Relaxed point defects in W8S16Ti2Se13 (P-1)

Each is one defect in a periodic cell, named by the atoms that it adds and removes. Nearby atoms may have rearranged, and its site needn't be the most stable one. Unless it was free, the lattice is the bulk crystal's, which may come from another functional.

One W vacancy (S48Se39Ti6W23), relaxed in r2SCAN+rVV10:
116
Lattice="-9.4772 -5.4839 -0.3789 9.5428 -5.4628 -0.396 -0.6249 -1.619 24.4381" pbc="T T T"
Se 0.065 -10.944 -0.607
Se -3.122 -5.466 -0.211
Se 3.206 -5.458 -0.232
Se -1.017 -9.173 0.854
Se -4.194 -7.42 0.982
Se 2.145 -7.416 0.967
Se -7.316 -5.561 1.112
Se -0.985 -5.561 1.115
Se 5.36 -5.547 1.102
Se -4.222 -3.707 1.24
Se 2.127 -3.703 1.235
Se -1.056 -1.941 1.384
S 1.676 -8.612 4.207
S -1.576 -8.496 4.254
S 0.139 -5.91 4.316
S -6.334 -5.862 4.441
S 3.242 -5.876 4.383
S -9.502 -5.79 4.42
S 6.381 -5.803 4.416
S -3.148 -5.826 4.532
S -1.568 -3.071 4.634
S 1.529 -3.116 4.597
S 4.725 -3.097 4.613
S -4.685 -3.151 4.67
W -1.538 -10.457 5.659
W 3.239 -7.795 5.845
W 0.099 -7.744 5.804
W -3.214 -7.751 5.903
W 1.616 -5.098 5.981
W 4.766 -5.033 6.024
W -7.917 -5.05 6.055
W -4.755 -5.112 6.089
W -0.069 -2.253 6.201
W 3.117 -2.32 6.225
W -3.127 -2.255 6.286
S 1.64 -8.794 7.329
S -1.532 -8.72 7.329
S 0.022 -6.038 7.435
S 3.202 -6.074 7.517
S 6.359 -5.979 7.542
S -6.38 -6.11 7.555
S -9.514 -6.044 7.554
S -3.279 -6.162 7.651
S 1.508 -3.367 7.672
S 4.684 -3.35 7.726
S -1.628 -3.265 7.732
S -4.714 -3.352 7.751
Se -3.153 -8.683 10.567
Se 3.221 -8.405 10.678
Se 7.613 -7.051 10.747
Se -4.87 -7.049 10.652
Se 1.307 -6.988 10.705
Se -1.229 -5.077 10.729
Se 5.034 -5.144 10.732
Se -7.357 -5.018 10.72
Se -0.074 -3.065 11.103
Se -0.501 -9.621 12.506
Se 0.572 -7.565 12.867
Se 6.837 -7.573 12.907
Se -5.562 -7.48 12.867
Se -8.147 -5.587 12.861
Se -1.949 -5.626 12.9
Se 4.341 -5.555 12.942
Se -3.812 -4.153 12.978
Se 2.614 -3.936 13.02
S -2.149 -9.251 15.94
S 1.028 -9.246 15.943
S 4.191 -9.244 15.936
S -6.92 -6.523 16.143
S -3.746 -6.514 16.135
S -0.58 -6.514 16.14
S 2.593 -6.506 16.128
S 5.76 -6.507 16.136
S 8.933 -6.502 16.121
S -2.175 -3.778 16.337
S 0.986 -3.776 16.329
S 4.168 -3.769 16.331
W -0.554 -10.271 17.433
W 2.615 -10.269 17.435
W -5.326 -7.537 17.637
W -2.161 -7.541 17.634
W 1.014 -7.53 17.63
W 4.178 -7.533 17.628
W 7.354 -7.524 17.626
W -3.757 -4.801 17.827
W -0.589 -4.799 17.83
W 2.584 -4.793 17.82
W 5.753 -4.791 17.823
W 0.976 -2.064 18.018
S -2.137 -9.479 19.062
S 1.029 -9.462 19.058
S 4.2 -9.471 19.056
S 5.758 -6.728 19.249
S 8.936 -6.721 19.249
S -6.923 -6.742 19.258
S -3.745 -6.735 19.262
S -0.582 -6.737 19.254
S 2.595 -6.727 19.255
S 0.999 -4.001 19.448
S 4.167 -3.984 19.445
S -2.174 -3.992 19.452
Se 0.494 -10.589 22.313
Se -2.679 -8.802 22.448
Se 3.666 -8.793 22.44
Se -5.894 -6.97 22.575
Se 0.452 -6.957 22.579
Se 6.793 -6.957 22.575
Se -2.701 -5.12 22.716
Se 3.636 -5.113 22.702
Se 0.452 -3.327 22.839
Ti -3.736 -10.714 23.701
Ti 2.603 -10.708 23.68
Ti -6.914 -8.887 23.841
Ti -0.576 -8.893 23.835
Ti 5.764 -8.885 23.84
Ti -0.598 -5.242 24.097
